Relaxed structures: P4/nmm WO3(001) on F-43m BN(110)

2 cells of WO3(001) on 6 of BN(110), with [1-10] along [001]; the film is strained by +2.1% and −3.7% in the plane and −0.3% along its normal. The learned potential PET-MAD placed the film on the substrate, for up to three pairs of terminations. DFT then relaxed up to 6 Å on each side of the interface, with the rest of the substrate held and the rest of the film rigid, and the same atoms of each slab alone.

The interface (66 B, 66 N, 72 O and 24 W atoms), relaxed in r2SCAN+rVV10:
228
Lattice="0 7.2211 0 -7.6592 0 0 0 0 51.2" pbc="T T F"
N -6.383 2.765 6.814
N -3.83 2.765 6.814
N -1.277 2.765 6.814
N -6.383 6.375 6.814
N -3.83 6.375 6.814
N -1.277 6.375 6.814
B -5.107 3.421 7.033
B -2.554 3.421 7.033
B -0.001 3.421 7.033
B -5.107 7.031 7.033
B -2.554 7.031 7.033
B -0.001 7.031 7.033
B -6.383 1.801 8.036
B -3.83 1.801 8.036
B -1.277 1.801 8.036
B -6.383 5.412 8.036
B -3.83 5.412 8.036
B -1.277 5.412 8.036
N -5.106 0.923 8.054
N -2.553 0.923 8.054
N 0 0.923 8.054
N -5.106 4.534 8.054
N -2.553 4.534 8.054
N 0 4.534 8.054
N -6.383 2.706 9.361
N -3.83 2.706 9.361
N -1.277 2.706 9.361
B -5.106 3.607 9.377
B -2.553 3.607 9.377
B 0 3.607 9.377
N -6.383 6.317 9.361
N -3.83 6.317 9.361
N -1.277 6.317 9.361
B -5.106 7.217 9.377
B -2.553 7.217 9.377
B 0 7.217 9.377
N -5.106 0.903 10.63
N -2.553 0.903 10.63
N 0 0.903 10.63
B -6.383 1.805 10.63
B -3.83 1.805 10.63
B -1.276 1.805 10.63
N -5.106 4.513 10.63
N -2.553 4.513 10.63
N 0 4.513 10.63
B -6.383 5.416 10.63
B -3.83 5.416 10.63
B -1.276 5.416 10.63
B -5.106 0 11.906
B -2.553 0 11.906
B 0 0 11.906
N -6.383 2.708 11.906
N -3.83 2.708 11.906
N -1.276 2.708 11.906
B -5.106 3.611 11.906
B -2.553 3.611 11.906
B 0 3.611 11.906
N -6.383 6.319 11.906
N -3.83 6.319 11.906
N -1.276 6.319 11.906
N -5.106 0.903 13.183
N -2.553 0.903 13.183
N 0 0.903 13.183
B -6.383 1.805 13.183
B -3.83 1.805 13.183
B -1.276 1.805 13.183
N -5.106 4.513 13.183
N -2.553 4.513 13.183
N 0 4.513 13.183
B -6.383 5.416 13.183
B -3.83 5.416 13.183
B -1.276 5.416 13.183
B -5.106 0 14.459
B -2.553 0 14.459
B 0 0 14.459
N -6.383 2.708 14.459
N -3.83 2.708 14.459
N -1.276 2.708 14.459
B -5.106 3.611 14.459
B -2.553 3.611 14.459
B 0 3.611 14.459
N -6.383 6.319 14.459
N -3.83 6.319 14.459
N -1.276 6.319 14.459
N -5.106 0.903 15.736
N -2.553 0.903 15.736
N 0 0.903 15.736
B -6.383 1.805 15.736
B -3.83 1.805 15.736
B -1.276 1.805 15.736
N -5.106 4.513 15.736
N -2.553 4.513 15.736
N 0 4.513 15.736
B -6.383 5.416 15.736
B -3.83 5.416 15.736
B -1.276 5.416 15.736
N -6.382 2.703 17.005
N -3.829 2.703 17.002
N -1.276 2.708 17.009
B -5.103 3.598 16.99
B -2.551 3.611 17.018
B -0.003 3.603 16.993
N -6.386 6.312 17.004
N -3.828 6.314 17.003
N -1.281 6.319 17.01
B -5.11 7.206 16.988
B -2.55 7.217 16.994
B -0.004 7.219 17.017
N -7.655 0.909 18.308
N -5.112 0.909 18.3
N -2.546 0.923 18.312
B -6.393 1.786 18.323
B -3.83 1.795 18.331
B -1.269 1.805 18.342
N -5.099 4.52 18.302
N -2.556 4.525 18.304
N -0.005 4.53 18.31
B -6.38 5.402 18.329
B -3.821 5.396 18.316
B -1.281 5.416 18.344
B -5.107 3.411 19.325
B -0.011 3.427 19.334
B -5.103 7.02 19.323
B -2.538 7.038 19.33
N -3.857 2.719 19.54
N -6.388 2.778 19.546
B -2.583 3.53 19.532
N -6.351 6.323 19.54
N -3.82 6.385 19.534
B -7.628 7.134 19.538
N -1.276 2.765 19.564
N -1.277 6.372 19.568
O -2.764 4.368 20.844
O -7.473 0.733 20.861
W -7.052 0.908 22.541
O -5.253 1.086 22.597
O -7.438 2.762 22.602
W -3.007 4.521 22.561
O -3.585 6.321 22.553
O -5.154 4.248 22.707
O -3.135 2.63 22.765
O -6.938 6.243 22.775
O -1.448 0.64 22.975
O -1.299 4.739 23.005
W -3.214 0.842 23.128
W -6.872 4.455 23.131
O -7.05 0.906 24.689
O -3.279 4.496 24.709
O -3.403 0.789 24.857
O -6.92 4.379 24.864
W -6.938 0.88 26.464
W -3.12 4.489 26.471
O -5.199 1.082 26.703
O -7.455 2.649 26.739
O -3.125 2.65 26.739
O -1.37 4.693 26.703
O -6.955 6.261 26.739
O -3.625 6.259 26.739
O -1.369 0.604 26.774
O -5.199 4.214 26.774
W -3.109 0.814 26.996
W -6.939 4.424 26.996
O -7.072 0.859 28.629
O -3.243 4.47 28.629
O -3.242 0.828 28.755
O -7.072 4.439 28.755
W -6.939 0.873 30.386
W -3.109 4.484 30.386
O -5.199 1.082 30.612
O -7.455 2.649 30.647
O -3.125 2.65 30.647
O -1.37 4.693 30.612
O -6.955 6.261 30.647
O -3.625 6.259 30.647
O -1.369 0.604 30.682
O -5.199 4.214 30.682
W -3.109 0.814 30.904
W -6.939 4.424 30.904
O -7.072 0.859 32.537
O -3.243 4.47 32.537
O -3.242 0.828 32.663
O -7.072 4.439 32.663
W -6.939 0.873 34.295
W -3.109 4.484 34.295
O -5.199 1.082 34.52
O -1.37 4.693 34.52
O -1.369 0.604 34.59
O -7.455 2.649 34.555
O -3.125 2.65 34.556
O -5.199 4.214 34.59
O -6.955 6.261 34.556
O -3.625 6.259 34.555
W -3.109 0.814 34.812
W -6.939 4.424 34.812
O -7.072 0.859 36.445
O -3.243 4.47 36.445
O -3.242 0.828 36.571
O -7.072 4.439 36.571
W -6.939 0.873 38.203
W -3.109 4.484 38.203
O -5.199 1.082 38.428
O -1.37 4.693 38.428
O -1.369 0.604 38.499
O -7.455 2.649 38.463
O -3.125 2.65 38.464
O -5.199 4.214 38.499
O -6.955 6.261 38.464
O -3.625 6.259 38.463
W -3.109 0.814 38.721
W -6.939 4.424 38.721
O -7.082 0.852 40.351
O -3.253 4.463 40.351
O -3.256 0.833 40.477
O -7.086 4.444 40.477
W -6.994 0.866 42.073
W -3.164 4.477 42.073
O -5.255 1.062 42.433
O -1.426 4.673 42.433
O -1.364 0.629 42.504
O -5.194 4.24 42.504
O -7.438 2.592 42.571
O -3.154 2.705 42.578
O -3.608 6.202 42.571
O -6.984 6.315 42.578
W -3.141 0.82 42.792
W -6.97 4.431 42.792
O -3.233 0.823 44.48
O -7.063 4.433 44.48

The strained slab of P4/nmm WO3(001) alone (72 O and 24 W atoms), relaxed in r2SCAN+rVV10:
96
Lattice="0 7.2211 0 -7.6592 0 0 0 0 38.4" pbc="T T F"
O -7.052 0.815 7.333
O -3.222 4.428 7.333
W -6.951 0.827 9.017
W -3.121 4.438 9.017
O -7.4 2.668 9.247
O -3.571 6.279 9.248
O -5.169 1.01 9.303
O -3.147 2.556 9.252
O -1.339 4.621 9.303
O -6.976 6.166 9.254
O -1.395 0.598 9.405
O -5.224 4.208 9.405
W -3.142 0.783 9.752
W -6.971 4.393 9.752
O -7.053 0.822 11.337
O -3.223 4.432 11.337
O -3.231 0.792 11.479
O -7.06 4.401 11.479
W -6.924 0.838 13.087
W -3.094 4.448 13.087
O -5.182 1.044 13.348
O -1.352 4.654 13.348
O -1.351 0.565 13.418
O -7.437 2.611 13.383
O -3.107 2.612 13.383
O -5.181 4.176 13.418
O -6.937 6.223 13.383
O -3.607 6.221 13.383
W -3.091 0.775 13.64
W -6.921 4.386 13.64
O -7.055 0.821 15.273
O -3.225 4.431 15.273
O -3.224 0.79 15.399
O -7.054 4.4 15.399
W -6.921 0.835 17.031
W -3.091 4.446 17.031
O -1.351 0.565 17.326
O -5.182 1.044 17.256
O -7.437 2.611 17.291
O -3.107 2.612 17.292
O -5.181 4.176 17.326
O -1.352 4.654 17.256
O -6.937 6.223 17.292
O -3.607 6.221 17.291
W -3.091 0.775 17.548
W -6.921 4.386 17.548
O -7.055 0.821 19.181
O -3.225 4.431 19.181
O -3.224 0.79 19.307
O -7.054 4.4 19.307
W -6.921 0.835 20.939
W -3.091 4.446 20.939
O -1.351 0.565 21.235
O -5.182 1.044 21.164
O -7.437 2.611 21.199
O -3.107 2.612 21.2
O -5.181 4.176 21.235
O -1.352 4.654 21.164
O -6.937 6.223 21.2
O -3.607 6.221 21.199
W -3.091 0.775 21.457
W -6.921 4.386 21.457
O -7.055 0.821 23.089
O -3.225 4.431 23.089
O -3.224 0.79 23.215
O -7.054 4.4 23.215
W -6.921 0.835 24.847
W -3.091 4.446 24.847
O -1.351 0.565 25.143
O -5.182 1.044 25.072
O -7.437 2.611 25.107
O -3.107 2.612 25.108
O -5.181 4.176 25.143
O -1.352 4.654 25.072
O -6.937 6.223 25.108
O -3.607 6.221 25.107
W -3.091 0.775 25.365
W -6.921 4.386 25.365
O -7.064 0.814 26.995
O -3.235 4.424 26.995
O -3.239 0.795 27.121
O -7.068 4.406 27.121
W -6.976 0.828 28.717
W -3.147 4.439 28.717
O -1.346 0.591 29.148
O -5.237 1.024 29.077
O -5.176 4.202 29.148
O -1.408 4.635 29.077
O -7.42 2.554 29.215
O -3.137 2.666 29.223
O -3.59 6.164 29.215
O -6.966 6.277 29.223
W -3.123 0.782 29.436
W -6.952 4.392 29.436
O -3.216 0.785 31.124
O -7.045 4.395 31.124
